Relaxed structures: R-3c Fe2O3(01-12) on P2/c GdTaO4(001)

1 cell of Fe2O3(01-12) on 1 of GdTaO4(001), with [2-1-10] along [100]; the film is strained by +3.0% and +1.1% in the plane and −1.6% along its normal. The learned potential PET-MAD placed the film on the substrate, for up to three pairs of terminations. DFT then relaxed up to 6 Å on each side of the interface, with the rest of the substrate held and the rest of the film rigid, and the same atoms of each slab alone.

The interface (24 Fe, 7 Gd, 64 O and 7 Ta atoms), relaxed in r2SCAN+rVV10:
102
Lattice="5.141 0 0 0 5.4617 0 0 0 51.84" pbc="T T F"
O 0.25 2.74 6.514
O 3.376 5.14 6.697
Gd 1.882 1.294 7.613
Ta 4.482 3.945 7.561
O 0.667 5.08 8.31
O 3.162 2.975 8.65
O 0.49 2.45 9.117
O 3.096 0.409 9.38
Ta 4.282 1.624 10.205
Gd 1.693 4.163 10.195
O 0.291 0.396 11.004
O 2.929 2.407 11.42
O 0.17 3.023 11.623
O 2.782 5.005 12.046
Gd 1.393 1.283 12.828
Ta 3.963 3.785 12.828
O 0.004 5.005 13.611
O 2.629 3.068 14.106
O 4.988 2.394 14.195
O 2.472 0.457 14.691
Ta 3.654 1.676 15.473
Gd 1.083 4.179 15.473
O 4.835 0.457 16.256
O 2.32 2.394 16.751
O 4.678 3.068 16.84
O 2.163 5.005 17.335
Gd 0.774 1.283 18.118
Ta 3.344 3.785 18.118
O 4.526 5.005 18.9
O 2.005 3.074 19.382
O 4.359 2.381 19.452
O 1.836 0.491 20.007
Ta 3.04 1.718 20.751
Gd 0.498 4.2 20.751
O 4.203 0.458 21.518
O 1.675 2.483 22.013
O 4.074 3.098 21.999
O 1.6 5.014 22.696
Gd 0.159 1.277 23.286
Ta 2.811 3.759 23.409
O 3.251 1.915 24.102
O 4.279 4.707 24.106
O 1.774 3.67 25.172
O 0.857 0.948 25.47
Fe 2.61 1.703 25.829
Fe 0.125 4.548 25.765
O 4.23 3.04 26.513
O 3.64 0.27 26.576
Fe 0.079 1.565 27.242
Fe 2.708 4.23 27.283
O 1.877 2.308 27.61
O 0.924 4.957 27.613
O 4.472 1.386 28.996
O 3.501 4.111 29.01
Fe 0.139 4.854 29.346
Fe 2.697 2.121 29.361
O 1.715 0.638 30.087
O 1.119 3.37 30.102
Fe 0.12 1.883 30.841
Fe 2.713 4.615 30.841
O 3.498 2.705 31.203
O 4.478 5.436 31.203
O 0.927 1.73 32.59
O 1.906 4.46 32.589
Fe 2.69 2.55 32.95
Fe 0.143 5.28 32.95
O 3.665 1.05 33.692
O 4.31 3.782 33.695
Fe 0.142 2.28 34.437
Fe 2.691 5.011 34.437
O 0.927 0.37 34.8
O 1.908 3.102 34.799
O 4.477 2.125 36.185
O 3.497 4.857 36.186
Fe 0.12 0.215 36.547
Fe 2.714 2.946 36.547
O 1.74 1.447 37.291
O 1.095 4.177 37.289
Fe 0.12 2.676 38.034
Fe 2.713 5.407 38.033
O 4.478 0.767 38.395
O 3.498 3.498 38.396
O 0.927 2.522 39.782
O 1.906 5.253 39.781
Fe 0.143 0.611 40.143
Fe 2.69 3.342 40.143
O 3.665 1.842 40.885
O 4.31 4.574 40.887
Fe 2.704 0.342 41.583
Fe 0.129 3.072 41.581
O 0.929 1.095 41.967
O 1.906 3.827 41.967
O 3.53 0.187 43.273
O 4.447 2.917 43.273
Fe 0.2 0.913 43.737
Fe 2.635 3.645 43.738
O 1.738 2.089 44.514
O 1.099 4.819 44.514
Fe 2.926 0.657 45.027
Fe 5.049 3.387 45.027
O 4.524 1.567 45.453
O 3.452 4.299 45.456

The strained slab of R-3c Fe2O3(01-12) alone (24 Fe and 36 O atoms), relaxed in r2SCAN+rVV10:
60
Lattice="5.141 0 0 0 5.4617 0 0 0 33.6" pbc="T T F"
O 0.974 0.847 6.771
O 1.919 3.578 6.771
Fe 2.505 1.817 7.189
Fe 0.388 4.548 7.189
O 3.718 0.328 7.721
O 4.316 3.059 7.721
Fe 0.048 1.55 8.502
Fe 2.845 4.281 8.501
O 1.882 2.17 8.986
O 1.011 4.901 8.986
O 4.487 1.354 10.274
O 3.547 4.084 10.274
Fe 2.717 2.081 10.674
Fe 0.175 4.811 10.674
O 1.738 0.595 11.421
O 1.155 3.326 11.421
Fe 0.15 1.837 12.134
Fe 2.742 4.568 12.134
O 3.527 2.658 12.496
O 4.508 5.39 12.496
O 0.956 1.683 13.883
O 1.936 4.413 13.882
Fe 2.72 2.503 14.243
Fe 0.173 5.234 14.243
O 3.695 1.003 14.985
O 4.34 3.735 14.988
Fe 0.172 2.233 15.73
Fe 2.72 4.964 15.73
O 0.957 0.324 16.093
O 1.937 3.055 16.092
O 4.506 2.079 17.478
O 3.527 4.81 17.479
Fe 0.149 0.168 17.839
Fe 2.743 2.899 17.84
O 1.769 1.4 18.584
O 1.124 4.13 18.582
Fe 0.15 2.629 19.327
Fe 2.742 5.36 19.326
O 4.508 0.721 19.689
O 3.527 3.451 19.689
O 0.956 2.475 21.075
O 1.936 5.206 21.074
Fe 0.173 0.564 21.436
Fe 2.72 3.295 21.436
O 3.695 1.796 22.178
O 4.34 4.527 22.18
Fe 2.734 0.295 22.876
Fe 0.158 3.025 22.874
O 0.959 1.048 23.26
O 1.936 3.78 23.26
O 3.559 0.14 24.566
O 4.476 2.871 24.566
Fe 0.23 0.866 25.03
Fe 2.664 3.598 25.031
O 1.767 2.042 25.808
O 1.128 4.772 25.807
Fe 2.955 0.611 26.32
Fe 5.078 3.341 26.32
O 4.554 1.52 26.746
O 3.481 4.252 26.749
